Relaxed point defects in HfO2 (Pnma)

Each is one defect in a periodic cell, named by the atoms that it adds and removes. Nearby atoms may have rearranged, and its site needn't be the most stable one. Unless it was free, the lattice is the bulk crystal's, which may come from another functional.

Nb in place of one Hf atom (Hf83NbO168, charge +1), loosely relaxed in r2SCAN:
252
Lattice="-11.082 6.6335 6.4679 5.541 3.3168 12.9358 11.082 9.9503 0" pbc="T T T"
Hf 6.919 7.464 0.696
O 8.453 9.131 1.028
O 0.157 2.454 2.186
O 5.668 5.803 2.208
O 5.67 9.125 2.206
Hf -1.396 4.151 2.529
Hf 4.151 7.475 2.534
Hf 9.693 10.781 2.542
Hf 4.175 4.164 2.563
O 2.025 4.138 2.721
O 2.004 7.464 2.74
O 7.546 7.466 2.737
O 7.544 10.783 2.744
O -1.982 2.49 3.72
O -1.986 5.799 3.723
O 3.552 5.812 3.729
O 3.55 9.125 3.727
O 9.1 9.122 3.722
O 3.545 12.444 3.732
Hf 1.407 2.494 3.94
Hf -4.139 5.804 3.929
Hf 1.4 5.803 3.924
Hf 6.949 5.81 3.933
Hf 1.399 9.123 3.928
Hf 6.941 9.124 3.931
Hf 6.94 12.44 3.935
O -0.095 4.129 4.233
O -5.664 4.157 4.263
O -0.112 7.46 4.255
O 5.43 7.465 4.256
O -0.116 10.783 4.26
O 5.427 10.784 4.262
O 10.982 10.78 4.253
O -2.888 4.141 5.437
O 2.652 4.136 5.426
O -2.886 7.461 5.435
O 2.656 7.461 5.439
O 8.198 7.465 5.437
O -2.885 10.785 5.442
O 2.658 10.779 5.44
O 8.192 10.785 5.436
O 2.646 14.112 5.446
Hf -6.903 5.802 5.753
Hf -1.373 5.808 5.771
Hf 4.171 5.809 5.773
Hf -1.369 9.124 5.768
Hf 4.169 9.123 5.771
Hf 9.709 9.12 5.773
Hf -1.372 12.435 5.77
Hf 4.162 12.437 5.776
Hf 9.707 12.439 5.772
O 0.772 2.488 5.975
O -4.761 5.801 5.972
O 0.775 5.8 5.965
O 6.32 5.807 5.973
O -4.76 9.125 5.971
O 0.777 9.12 5.97
O 6.319 9.122 5.975
O 0.777 12.438 5.971
O 6.306 12.449 5.981
O 0.779 15.788 5.989
O -6.304 7.463 6.942
O -0.771 4.147 6.955
O 4.77 4.144 6.952
O -0.769 7.464 6.957
O 4.772 7.463 6.959
O -6.337 10.761 6.974
O -0.767 10.781 6.96
O 4.775 10.779 6.965
O 10.308 10.778 6.96
O -0.759 14.102 6.959
O 4.743 14.116 6.975
Hf 1.377 4.146 7.159
Nb -9.712 7.462 7.188
Hf -4.153 7.463 7.158
Hf 1.38 7.462 7.159
Hf 6.919 7.464 7.163
Hf -4.162 10.774 7.167
Hf 1.383 10.774 7.163
Hf 6.92 10.783 7.163
Hf 12.458 10.78 7.162
Hf 1.38 14.089 7.165
Hf 6.917 14.102 7.168
O 2.892 2.484 7.487
O -2.649 5.804 7.49
O 2.892 5.798 7.489
O -8.233 9.043 7.458
O -2.646 9.122 7.49
O 2.894 9.119 7.493
O 8.433 9.119 7.494
O -2.643 12.443 7.495
O 2.886 12.431 7.49
O 8.429 12.441 7.493
O 2.848 15.833 7.459
O -5.417 5.806 8.676
O 0.121 5.803 8.667
O 5.659 5.803 8.669
O -5.415 9.121 8.675
O 0.125 9.122 8.672
O 5.661 9.109 8.683
O 11.199 9.114 8.679
O 0.132 12.445 8.667
O 5.664 12.442 8.679
O 11.2 12.434 8.67
O 0.157 15.788 8.654
Hf 4.143 4.143 8.994
Hf -6.909 7.462 8.991
Hf -1.387 7.463 9.003
Hf 4.148 7.458 9.001
Hf -1.386 10.776 9.003
Hf 4.152 10.769 9.005
Hf 9.689 10.775 9.007
Hf -1.395 14.093 8.998
Hf 4.174 14.079 9.033
Hf 9.689 14.095 9.003
O 1.995 4.143 9.204
O -9.072 7.463 9.179
O -3.534 7.463 9.204
O 2.001 7.463 9.203
O 7.541 7.457 9.208
O -3.536 10.781 9.209
O 2.006 10.777 9.21
O 7.54 10.777 9.207
O 13.077 10.775 9.205
O 2.024 14.106 9.19
O 7.541 14.098 9.211
O -1.989 5.804 10.193
O 3.537 5.801 10.186
O -7.528 9.115 10.184
O -1.988 9.121 10.193
O 3.552 9.113 10.199
O 9.083 9.116 10.2
O -1.984 12.443 10.191
O 3.549 12.43 10.201
O 9.09 12.436 10.194
O 14.617 12.437 10.187
O 3.553 15.762 10.185
Hf -4.132 5.81 10.402
Hf 1.39 5.806 10.389
Hf 6.934 5.798 10.386
Hf -4.131 9.117 10.399
Hf 1.399 9.119 10.395
Hf 6.939 9.119 10.397
Hf 1.401 12.441 10.392
Hf 6.948 12.435 10.403
Hf 12.47 12.435 10.389
Hf 1.407 15.75 10.408
O 5.417 4.145 10.719
O 5.426 7.43 10.745
O -5.65 7.464 10.725
O -0.111 7.461 10.727
O -5.649 10.782 10.734
O -0.109 10.783 10.723
O 5.427 10.778 10.727
O 10.966 10.776 10.73
O -0.095 14.113 10.703
O 5.43 14.096 10.739
O 10.968 14.094 10.726
O 2.682 4.144 11.924
O 8.188 7.449 11.914
O -2.884 7.463 11.907
O 2.665 7.455 11.914
O -2.883 10.781 11.905
O 2.66 10.776 11.911
O 8.197 10.783 11.907
O 2.654 14.107 11.898
O 8.198 14.099 11.909
O 2.639 17.414 11.885
Hf -1.368 5.803 12.239
Hf 4.16 5.81 12.222
Hf -6.908 9.118 12.235
Hf -1.367 9.116 12.235
Hf 4.169 9.122 12.241
Hf 9.704 9.122 12.242
Hf -1.37 12.435 12.238
Hf 4.172 12.437 12.245
Hf 9.713 12.441 12.239
Hf 15.241 12.431 12.222
Hf 4.174 15.756 12.238
O 0.786 5.799 12.441
O -4.76 9.121 12.44
O 0.784 9.118 12.441
O 6.318 9.121 12.439
O 11.851 9.112 12.45
O 0.778 12.442 12.435
O 6.319 12.438 12.443
O 11.866 12.441 12.44
O 0.772 15.753 12.445
O 6.321 15.755 12.444
O 6.321 5.769 12.457
O 4.806 4.145 13.427
O -0.764 7.462 13.427
O 4.785 7.455 13.427
O -0.762 10.778 13.42
O 4.773 10.779 13.431
O 10.316 10.781 13.428
O -0.769 14.094 13.425
O 4.773 14.101 13.43
O 10.316 14.099 13.43
O 4.768 17.413 13.421
Hf -4.162 7.463 13.631
Hf 1.38 7.459 13.63
Hf 6.922 7.469 13.632
Hf -4.162 10.78 13.625
Hf 1.385 10.781 13.628
Hf 6.924 10.784 13.633
Hf 1.381 14.097 13.631
Hf 6.925 14.096 13.632
Hf 12.464 14.095 13.637
O 2.912 5.794 13.965
O -2.64 9.123 13.961
O 2.901 9.112 13.966
O 8.429 9.13 13.955
O -2.642 12.435 13.962
O 2.891 12.442 13.959
O 8.437 12.44 13.962
O 2.891 15.76 13.956
O 8.437 15.76 13.964
O -5.422 9.119 15.137
O 0.122 9.123 15.144
O 5.673 9.114 15.135
O 0.12 12.436 15.143
O 5.666 12.44 15.142
O 5.66 15.769 15.149
O 11.206 15.76 15.147
Hf -1.392 7.465 15.47
Hf -1.39 10.778 15.458
Hf 4.155 10.783 15.474
Hf -1.393 14.093 15.471
Hf 4.152 14.099 15.473
Hf 9.692 14.102 15.473
Hf 4.145 17.415 15.467
O 2.001 7.461 15.675
O -3.544 10.778 15.667
O 2.003 10.778 15.674
O 2 14.098 15.677
O 7.542 14.101 15.676
O 7.541 17.419 15.677
O -2.001 9.133 16.664
O -2.001 12.424 16.664
O 3.549 12.44 16.661
O 3.548 15.76 16.663
Hf -4.148 9.126 16.855
Hf 1.403 12.437 16.863
Hf 1.396 15.752 16.869
Hf 6.939 15.757 16.865
O -0.128 10.78 17.201
O -0.125 14.084 17.2
O 5.423 17.443 17.213
O -2.934 10.779 18.377
O 2.657 17.413 18.381
Hf -1.361 12.441 18.688

Ta in place of one Hf atom (Hf31O64Ta, charge -1, atomic moments summing to 1.6 μB), loosely relaxed in r2SCAN:
96
Lattice="5.541 -6.6335 6.4679 -5.541 -6.6335 6.4679 5.541 -6.6335 -6.4679" pbc="T T T"
O 5.544 -7.558 -4.13
Hf 4.135 -9.113 -3.926
Hf 4.167 -5.804 -3.918
O 7.521 -9.107 -3.729
O 3.501 -7.47 -2.692
O 5.384 -9.21 -2.16
O 2.668 -9.146 -1.008
O 2.639 -5.803 -0.986
Hf 4.219 -10.774 -0.743
Hf 4.148 -7.464 -0.684
O 0.784 -10.782 -0.548
O 6.363 -10.79 -0.49
O 0.78 -7.472 -0.486
O 0.779 -4.134 -0.485
O 4.807 -12.438 0.461
O 4.79 -9.129 0.493
O 4.769 -5.804 0.505
Ta 1.535 -12.436 0.571
Hf 6.937 -12.437 0.719
Hf 1.385 -9.169 0.683
Hf 6.928 -9.122 0.688
Hf 1.357 -5.803 0.711
Hf 1.384 -2.436 0.683
O 2.962 -14.083 1.028
O 8.457 -14.086 1.045
O 2.964 -10.795 1.027
O 8.457 -10.786 1.045
O 2.9 -7.48 1.046
O 2.9 -4.126 1.046
O 5.664 -14.073 2.201
O 5.664 -10.801 2.202
O 5.65 -7.475 2.207
O 0.125 -7.436 2.203
O 0.124 -4.173 2.204
O 0.002 -10.685 2.337
Hf 4.135 -15.739 2.522
Hf 4.1 -12.436 2.473
Hf -1.407 -9.129 2.54
Hf 4.136 -9.134 2.523
Hf -1.404 -5.803 2.518
Hf 4.141 -5.804 2.54
O 7.522 -15.744 2.731
O 1.908 -12.437 2.703
O 1.981 -9.135 2.738
O 7.522 -9.13 2.732
O 7.55 -12.437 2.753
O 2.006 -5.803 2.751
O 3.519 -14.075 3.709
O 3.519 -10.799 3.71
O -2.016 -7.454 3.696
O 3.542 -7.473 3.73
O -2.018 -4.154 3.698
O -2.04 -10.771 3.776
Hf 1.368 -14.083 3.921
Hf 6.916 -14.085 3.933
Hf 1.367 -10.792 3.921
Hf 6.917 -10.79 3.934
Hf 1.401 -7.471 3.921
Hf 1.401 -4.138 3.923
O 5.401 -15.722 4.254
O -0.156 -12.438 4.294
O 5.403 -12.437 4.257
O 5.401 -9.152 4.254
O -0.156 -9.033 4.306
O -0.131 -5.804 4.269
O 2.664 -15.75 5.443
O 2.637 -12.438 5.432
O 2.665 -9.123 5.444
O -2.815 -5.807 5.381
O -2.876 -9.094 5.457
O 2.707 -5.803 5.475
Hf 4.168 -14.103 5.747
Hf 4.168 -10.771 5.747
Hf -1.323 -7.467 5.725
Hf 4.184 -17.433 5.784
Hf -1.393 -10.777 5.784
Hf 4.184 -7.441 5.784
O -4.758 -7.458 5.921
O 0.764 -14.103 5.965
O 0.764 -10.771 5.965
O 0.822 -7.451 5.976
O 4.761 -12.438 6.943
O 4.855 -19.07 7.019
O 4.778 -15.761 6.958
O -0.752 -9.112 6.96
O 4.777 -9.113 6.959
Hf 1.375 -12.437 7.14
Hf 1.386 -9.118 7.156
O 2.891 -14.096 7.481
O 2.891 -10.779 7.481
O 0.108 -10.766 8.674
O 1.977 -12.438 9.18
O -1.998 -10.767 10.197
Hf 1.391 -14.1 10.371
Hf 1.389 -10.774 10.369
O -0.137 -12.437 10.719

Ta in place of one Hf atom (Hf31O64Ta, atomic moments summing to 0.8 μB), loosely relaxed in r2SCAN:
96
Lattice="5.541 -6.6335 6.4679 -5.541 -6.6335 6.4679 5.541 -6.6335 -6.4679" pbc="T T T"
O 5.614 -7.53 -4.192
Hf 4.141 -9.115 -3.93
Hf 4.163 -5.806 -3.908
O 7.544 -9.11 -3.733
O 3.529 -7.472 -2.706
O 5.403 -9.18 -2.177
O 2.657 -9.14 -1.005
O 2.645 -5.803 -1.005
Hf 4.212 -10.772 -0.725
Hf 4.152 -7.465 -0.678
O 0.792 -10.802 -0.504
O 6.356 -10.784 -0.488
O 0.779 -7.464 -0.486
O 0.78 -4.143 -0.484
O 4.805 -12.437 0.47
O 4.767 -9.137 0.507
O 4.769 -5.804 0.509
Ta 1.494 -12.436 0.617
Hf 6.939 -12.439 0.717
Hf 1.375 -9.135 0.697
Hf 6.922 -9.123 0.7
Hf 1.364 -5.804 0.71
Hf 1.376 -2.468 0.697
O 8.46 -14.097 1.048
O 2.915 -14.037 1.015
O 2.915 -10.838 1.017
O 8.459 -10.778 1.048
O 2.892 -7.462 1.043
O 2.892 -4.145 1.044
O 5.668 -14.086 2.213
O 5.668 -10.787 2.212
O 5.652 -7.476 2.218
O 0.124 -7.449 2.207
O 0.123 -4.159 2.207
O 0.076 -10.711 2.273
Hf 4.113 -12.437 2.487
Hf -1.399 -9.124 2.538
Hf -1.407 -5.805 2.524
Hf 4.136 -5.805 2.545
Hf 4.151 -15.749 2.55
Hf 4.152 -9.122 2.551
O 7.53 -15.749 2.744
O 1.917 -12.437 2.709
O 2.004 -9.131 2.734
O 7.53 -9.126 2.744
O 7.553 -12.437 2.754
O 1.997 -5.803 2.76
O 3.529 -14.076 3.716
O 3.53 -10.798 3.715
O -2.012 -7.451 3.72
O 3.54 -7.466 3.74
O -2.012 -4.157 3.719
O -2.01 -10.769 3.76
Hf 1.384 -14.093 3.94
Hf 6.932 -14.086 3.938
Hf 1.384 -10.782 3.94
Hf 6.933 -10.789 3.939
Hf 1.399 -7.474 3.924
Hf 1.399 -4.134 3.924
O 5.41 -15.746 4.277
O -0.135 -12.437 4.287
O 5.412 -12.437 4.258
O -0.137 -9.064 4.29
O 5.411 -9.128 4.278
O -0.135 -5.804 4.277
O 2.66 -15.742 5.447
O 2.628 -12.437 5.435
O 2.66 -9.132 5.446
O -2.868 -5.804 5.435
O -2.883 -9.103 5.463
O 2.711 -5.804 5.49
Hf -1.329 -7.47 5.742
Hf 4.181 -17.429 5.785
Hf 4.169 -14.099 5.758
Hf -1.388 -10.777 5.789
Hf 4.17 -10.775 5.758
Hf 4.181 -7.446 5.786
O 0.761 -14.107 5.982
O 0.762 -10.768 5.983
O 0.814 -7.457 5.978
O -4.747 -7.437 5.962
O 4.851 -19.071 7.034
O 4.781 -15.757 6.956
O 4.761 -12.437 6.952
O -0.773 -9.105 6.975
O 4.781 -9.117 6.957
Hf 1.37 -12.439 7.155
Hf 1.381 -9.115 7.168
O 2.897 -14.096 7.496
O 2.897 -10.779 7.495
O 0.11 -10.765 8.686
O 1.977 -12.437 9.199
O -2.001 -10.775 10.207
Hf 1.392 -14.101 10.385
Hf 1.391 -10.773 10.386
O -0.14 -12.437 10.736

Ta in place of one Hf atom (Hf83O168Ta, charge +1), loosely relaxed in r2SCAN:
252
Lattice="-11.082 6.6335 6.4679 5.541 3.3168 12.9358 11.082 9.9503 0" pbc="T T T"
Hf 6.921 7.464 0.695
O 8.457 9.133 1.029
O 0.154 2.466 2.185
O 5.669 5.802 2.207
O 5.671 9.126 2.205
Hf -1.393 4.148 2.528
Hf 4.152 7.477 2.534
Hf 9.694 10.781 2.537
Hf 4.178 4.166 2.566
O 2.029 4.137 2.716
O 2.005 7.464 2.739
O 7.547 7.467 2.735
O 7.546 10.783 2.745
O -1.981 2.489 3.722
O -1.985 5.798 3.723
O 3.552 5.813 3.729
O 3.55 9.126 3.727
O 9.101 9.123 3.723
O 3.544 12.445 3.733
Hf 1.405 2.492 3.932
Hf -4.137 5.803 3.928
Hf 1.401 5.802 3.923
Hf 6.951 5.811 3.933
Hf 1.4 9.122 3.927
Hf 6.942 9.125 3.93
Hf 6.941 12.44 3.936
O -0.092 4.131 4.233
O 10.981 10.78 4.249
O -5.664 4.158 4.263
O -0.111 7.459 4.253
O 5.432 7.466 4.255
O -0.116 10.784 4.259
O 5.427 10.785 4.263
O -2.888 4.14 5.437
O 2.652 4.136 5.424
O -2.886 7.461 5.435
O 2.657 7.462 5.439
O 8.198 7.465 5.437
O -2.886 10.786 5.441
O 2.658 10.78 5.44
O 8.191 10.786 5.436
O 2.645 14.117 5.447
Hf -6.903 5.803 5.75
Hf -1.373 5.808 5.77
Hf 4.171 5.809 5.775
Hf -1.37 9.125 5.768
Hf 4.169 9.123 5.772
Hf 9.708 9.12 5.773
Hf -1.373 12.436 5.769
Hf 4.161 12.438 5.778
Hf 9.707 12.439 5.772
O 0.771 2.488 5.972
O -4.761 5.8 5.971
O 0.775 5.8 5.964
O 6.32 5.807 5.972
O -4.76 9.126 5.97
O 0.777 9.121 5.969
O 6.319 9.123 5.975
O 0.777 12.439 5.97
O 6.304 12.451 5.983
O 0.784 15.8 5.996
O -6.303 7.463 6.939
O -0.771 4.147 6.954
O 4.77 4.143 6.952
O -0.77 7.464 6.956
O 4.772 7.463 6.959
O -6.342 10.757 6.976
O -0.767 10.781 6.96
O 4.775 10.779 6.966
O 10.308 10.778 6.959
O -0.758 14.103 6.954
O 4.738 14.12 6.977
Hf 1.377 4.145 7.157
Ta -9.697 7.462 7.167
Hf -4.154 7.463 7.157
Hf 1.38 7.462 7.158
Hf 6.92 7.463 7.162
Hf -4.163 10.773 7.167
Hf 1.383 10.775 7.162
Hf 6.921 10.783 7.162
Hf 12.457 10.78 7.159
Hf 1.377 14.092 7.165
Hf 6.917 14.104 7.168
O 2.891 2.484 7.485
O -2.649 5.804 7.49
O 2.892 5.797 7.489
O -8.245 9.019 7.45
O -2.647 9.122 7.49
O 2.894 9.119 7.493
O 8.434 9.119 7.494
O -2.643 12.443 7.494
O 2.885 12.43 7.488
O 8.429 12.442 7.493
O 2.837 15.856 7.451
O -5.418 5.807 8.675
O 0.121 5.804 8.667
O 5.659 5.801 8.67
O -5.415 9.12 8.673
O 0.125 9.122 8.672
O 5.661 9.108 8.684
O 11.197 9.114 8.679
O 0.133 12.448 8.665
O 5.664 12.443 8.679
O 11.199 12.433 8.67
O 0.154 15.776 8.653
Hf 4.142 4.143 8.993
Hf -6.917 7.463 8.985
Hf -1.386 7.463 9.003
Hf 4.148 7.456 9.001
Hf -1.386 10.777 9.002
Hf 4.151 10.767 9.005
Hf 9.69 10.774 9.006
Hf -1.392 14.096 8.996
Hf 4.176 14.077 9.036
Hf 9.689 14.095 9.002
O 1.995 4.142 9.204
O -9.091 7.463 9.159
O -3.534 7.463 9.203
O 2.002 7.462 9.203
O 7.541 7.457 9.208
O -3.536 10.781 9.209
O 2.007 10.777 9.209
O 7.541 10.777 9.206
O 13.077 10.774 9.204
O 2.028 14.106 9.186
O 7.541 14.099 9.211
O -1.989 5.804 10.193
O 3.537 5.799 10.187
O -7.531 9.111 10.178
O -1.987 9.121 10.193
O 3.552 9.111 10.2
O 9.083 9.115 10.201
O -1.983 12.444 10.19
O 3.55 12.429 10.201
O 9.091 12.436 10.194
O 14.617 12.437 10.187
O 3.549 15.766 10.18
Hf -4.133 5.811 10.402
Hf 1.39 5.806 10.388
Hf 6.935 5.798 10.388
Hf -4.132 9.116 10.399
Hf 1.4 9.12 10.394
Hf 6.939 9.119 10.396
Hf 1.401 12.441 10.391
Hf 6.949 12.435 10.403
Hf 12.47 12.433 10.387
Hf 1.404 15.753 10.401
O 5.415 4.144 10.72
O 5.427 7.426 10.746
O -5.652 7.464 10.723
O -0.11 7.46 10.727
O -5.65 10.78 10.735
O -0.108 10.783 10.722
O 5.428 10.778 10.727
O 10.967 10.776 10.73
O -0.092 14.112 10.702
O 5.429 14.098 10.74
O 10.969 14.094 10.726
O 2.69 4.144 11.929
O 8.187 7.443 11.916
O -2.884 7.463 11.906
O 2.667 7.453 11.914
O -2.883 10.781 11.904
O 2.661 10.775 11.911
O 8.198 10.783 11.907
O 2.655 14.107 11.896
O 8.199 14.099 11.909
O 2.638 17.414 11.881
Hf -1.367 5.803 12.238
Hf 4.164 5.805 12.224
Hf -6.909 9.117 12.231
Hf -1.367 9.116 12.234
Hf 4.169 9.121 12.242
Hf 9.703 9.122 12.244
Hf -1.37 12.434 12.237
Hf 4.171 12.437 12.247
Hf 9.714 12.442 12.24
Hf 15.245 12.435 12.224
Hf 4.173 15.757 12.234
O 0.788 5.798 12.441
O -4.761 9.12 12.44
O 0.784 9.118 12.441
O 6.319 9.12 12.438
O 0.779 12.442 12.434
O 6.318 12.439 12.442
O 11.869 12.442 12.44
O 0.771 15.754 12.441
O 6.32 15.756 12.443
O 6.326 5.756 12.463
O 11.849 9.111 12.45
O 4.829 4.145 13.435
O -0.763 7.461 13.427
O 4.786 7.454 13.423
O -0.761 10.778 13.419
O 4.774 10.778 13.432
O 10.317 10.782 13.428
O -0.768 14.094 13.424
O 4.773 14.102 13.43
O 10.317 14.099 13.43
O 4.766 17.413 13.42
Hf -4.163 7.463 13.63
Hf 1.382 7.458 13.63
Hf 6.919 7.466 13.632
Hf -4.163 10.779 13.624
Hf 1.385 10.78 13.627
Hf 6.925 10.784 13.632
Hf 1.381 14.099 13.628
Hf 6.925 14.096 13.631
Hf 12.467 14.094 13.639
O 2.916 5.791 13.966
O -2.64 9.123 13.961
O 2.902 9.111 13.966
O 8.428 9.131 13.954
O -2.641 12.434 13.961
O 2.891 12.442 13.959
O 8.438 12.44 13.962
O 2.89 15.76 13.953
O 8.438 15.76 13.964
O -5.423 9.119 15.137
O 0.122 9.123 15.144
O 5.674 9.111 15.133
O 0.12 12.436 15.143
O 5.666 12.441 15.141
O 5.659 15.771 15.15
O 11.206 15.76 15.148
Hf -1.392 7.465 15.469
Hf -1.391 10.778 15.456
Hf 4.155 10.782 15.474
Hf -1.393 14.092 15.47
Hf 4.152 14.1 15.473
Hf 9.693 14.103 15.473
Hf 4.145 17.416 15.466
O 2.002 7.46 15.675
O -3.546 10.778 15.667
O 2.003 10.778 15.674
O 2 14.099 15.676
O 7.542 14.102 15.676
O 7.541 17.419 15.677
O -2 9.133 16.662
O -2.001 12.424 16.662
O 3.549 12.44 16.66
O 3.548 15.762 16.662
Hf -4.148 9.125 16.857
Hf 1.403 12.437 16.863
Hf 1.395 15.752 16.869
Hf 6.939 15.757 16.864
O -0.13 10.779 17.201
O -0.125 14.083 17.2
O 5.424 17.447 17.213
O -2.941 10.778 18.378
O 2.657 17.413 18.381
Hf -1.361 12.439 18.685

W in place of one Hf atom (Hf31O64W, atomic moments summing to 1.9 μB), loosely relaxed in r2SCAN:
96
Lattice="5.541 -6.6335 6.4679 -5.541 -6.6335 6.4679 5.541 -6.6335 -6.4679" pbc="T T T"
O 5.567 -7.593 -4.146
Hf 4.134 -9.118 -3.929
Hf 4.186 -5.804 -3.914
O 7.538 -9.111 -3.737
O 3.52 -7.471 -2.694
O 5.391 -9.229 -2.163
O 2.657 -9.14 -1.004
O 2.641 -5.801 -0.993
Hf 4.23 -10.766 -0.751
Hf 4.134 -7.468 -0.671
O 0.794 -10.793 -0.519
O 6.371 -10.795 -0.486
O 0.777 -7.464 -0.486
O 0.776 -4.144 -0.485
W 1.549 -12.438 0.533
O 4.799 -12.438 0.451
O 4.771 -9.143 0.503
O 4.766 -5.804 0.506
Hf 6.938 -12.437 0.73
Hf 1.365 -9.14 0.694
Hf 6.924 -9.121 0.685
Hf 1.35 -5.804 0.716
Hf 1.366 -2.468 0.692
O 2.918 -14.039 1.002
O 2.919 -10.84 1.003
O 2.888 -7.469 1.047
O 2.89 -4.134 1.048
O 8.47 -14.088 1.052
O 8.47 -10.785 1.051
O 5.66 -14.071 2.204
O 5.66 -10.804 2.205
O 5.646 -7.479 2.21
O 0.126 -7.432 2.197
O 0.124 -4.177 2.199
O 0.03 -10.645 2.317
Hf 4.148 -15.75 2.542
Hf 4.105 -12.437 2.473
Hf -1.407 -9.123 2.536
Hf 4.151 -9.124 2.545
Hf -1.409 -5.803 2.512
Hf 4.141 -5.803 2.546
O 7.52 -15.74 2.733
O 1.88 -12.438 2.661
O 2.001 -9.13 2.731
O 7.519 -9.135 2.733
O 7.563 -12.437 2.758
O 2.005 -5.803 2.764
O 3.514 -14.069 3.696
O 3.514 -10.806 3.698
O 3.547 -7.466 3.74
O -2.023 -7.449 3.699
O -2.024 -4.159 3.701
O -2.019 -10.769 3.772
Hf 1.368 -14.093 3.92
Hf 6.926 -14.08 3.935
Hf 1.368 -10.781 3.919
Hf 6.928 -10.795 3.937
Hf 1.403 -7.472 3.918
Hf 1.402 -4.135 3.92
O 5.407 -15.731 4.267
O -0.126 -12.435 4.27
O 5.403 -12.438 4.259
O 5.407 -9.145 4.268
O -0.148 -9.014 4.304
O -0.138 -5.805 4.273
O 2.661 -15.744 5.437
O 2.617 -12.439 5.413
O 2.663 -9.129 5.438
O -2.844 -5.806 5.384
O -2.885 -9.103 5.46
O 2.742 -5.803 5.507
Hf 4.164 -14.099 5.742
Hf 4.165 -10.775 5.744
Hf -1.31 -7.476 5.715
Hf 4.184 -17.43 5.793
Hf -1.405 -10.774 5.796
Hf 4.183 -7.444 5.794
O -4.748 -7.448 5.948
O 0.748 -14.109 5.963
O 0.751 -10.765 5.963
O 0.832 -7.446 5.981
O 4.776 -15.752 6.946
O 4.747 -12.438 6.937
O 4.777 -9.121 6.949
O 4.91 -19.071 7.049
O -0.769 -9.098 6.968
Hf 1.368 -12.437 7.132
Hf 1.384 -9.12 7.153
O 2.881 -14.096 7.477
O 2.883 -10.779 7.478
O 0.104 -10.762 8.677
O 1.969 -12.438 9.182
O -1.995 -10.774 10.207
Hf 1.39 -14.108 10.365
Hf 1.388 -10.766 10.364
O -0.127 -12.436 10.729

W in place of one Hf atom (Hf31O64W, charge -2, atomic moments summing to 1.9 μB), loosely relaxed in r2SCAN:
96
Lattice="5.541 -6.6335 6.4679 -5.541 -6.6335 6.4679 5.541 -6.6335 -6.4679" pbc="T T T"
O 5.548 -7.396 -4.136
Hf 4.147 -9.116 -3.897
Hf 4.159 -5.756 -3.944
O 7.483 -9.115 -3.711
O 3.533 -7.448 -2.707
O 5.413 -9.121 -2.186
O 2.683 -9.105 -0.994
O 2.657 -5.828 -0.988
Hf 4.162 -7.456 -0.687
Hf 4.14 -10.778 -0.634
O 0.755 -10.697 -0.565
O 6.316 -10.792 -0.498
O 0.791 -7.494 -0.464
O 0.779 -4.176 -0.522
O 10.359 -12.484 0.482
O 4.767 -12.439 0.472
O 4.847 -9.087 0.474
O 4.795 -5.79 0.493
Hf 6.898 -12.44 0.742
Hf 1.364 -9.231 0.696
Hf 6.939 -9.12 0.663
Hf 1.37 -5.841 0.704
Hf 1.442 -2.517 0.654
W 1.327 -13.144 0.818
O 8.457 -10.829 1.026
O 8.424 -14.097 1.055
O 3.052 -10.576 1.139
O 2.929 -7.465 1.067
O 2.94 -4.167 1.06
O 3.149 -14.197 1.16
O 5.726 -14.079 2.173
O 5.687 -10.871 2.151
O 0.097 -7.433 2.215
O 5.643 -7.438 2.199
O 0.029 -10.653 2.279
O 0.084 -4.186 2.257
Hf 4.126 -15.727 2.491
Hf 4.087 -12.445 2.477
Hf -1.405 -9.097 2.543
Hf 4.092 -9.141 2.477
Hf -1.399 -5.795 2.534
Hf 4.133 -5.784 2.522
O 1.952 -12.444 2.739
O 7.515 -9.131 2.707
O 7.563 -15.759 2.765
O 7.559 -12.442 2.763
O 1.952 -9.095 2.783
O 1.991 -5.796 2.753
O 3.523 -14.089 3.724
O 3.496 -10.808 3.715
O 3.553 -7.466 3.726
O -2.041 -7.445 3.71
O -2.041 -10.75 3.755
O -2.019 -4.179 3.793
Hf 6.94 -14.093 3.939
Hf 1.372 -10.775 3.904
Hf 6.893 -10.798 3.897
Hf 1.388 -7.442 3.945
Hf 1.393 -4.135 3.949
Hf 1.399 -14.088 3.957
O 5.405 -15.669 4.22
O 5.4 -12.474 4.249
O 5.372 -9.288 4.169
O -0.151 -12.364 4.289
O -0.165 -9.046 4.308
O -0.132 -5.853 4.277
O 2.639 -15.746 5.435
O 2.67 -12.451 5.447
O 2.652 -5.819 5.447
O -2.811 -9.111 5.487
O 2.675 -9.116 5.466
O -2.926 -5.935 5.579
Hf 4.19 -14.099 5.745
Hf 4.18 -10.77 5.742
O 6.182 -7.628 5.716
Hf -1.337 -7.47 5.738
Hf 4.218 -17.451 5.773
Hf -1.347 -10.777 5.757
Hf 4.102 -7.48 5.782
O 0.784 -14.069 5.964
O 0.811 -10.769 5.958
O 0.808 -7.457 5.994
O 4.778 -12.436 6.945
O -0.712 -9.148 6.944
O 4.732 -15.751 6.955
O 4.772 -9.127 7.015
Hf 1.394 -12.421 7.155
Hf 1.383 -9.118 7.196
O 2.89 -14.082 7.492
O 2.903 -10.793 7.502
O 0.131 -10.735 8.665
O 1.988 -12.411 9.199
O -2.008 -10.752 10.197
Hf 1.371 -14.077 10.32
Hf 1.367 -10.769 10.417
O -0.139 -12.361 10.688
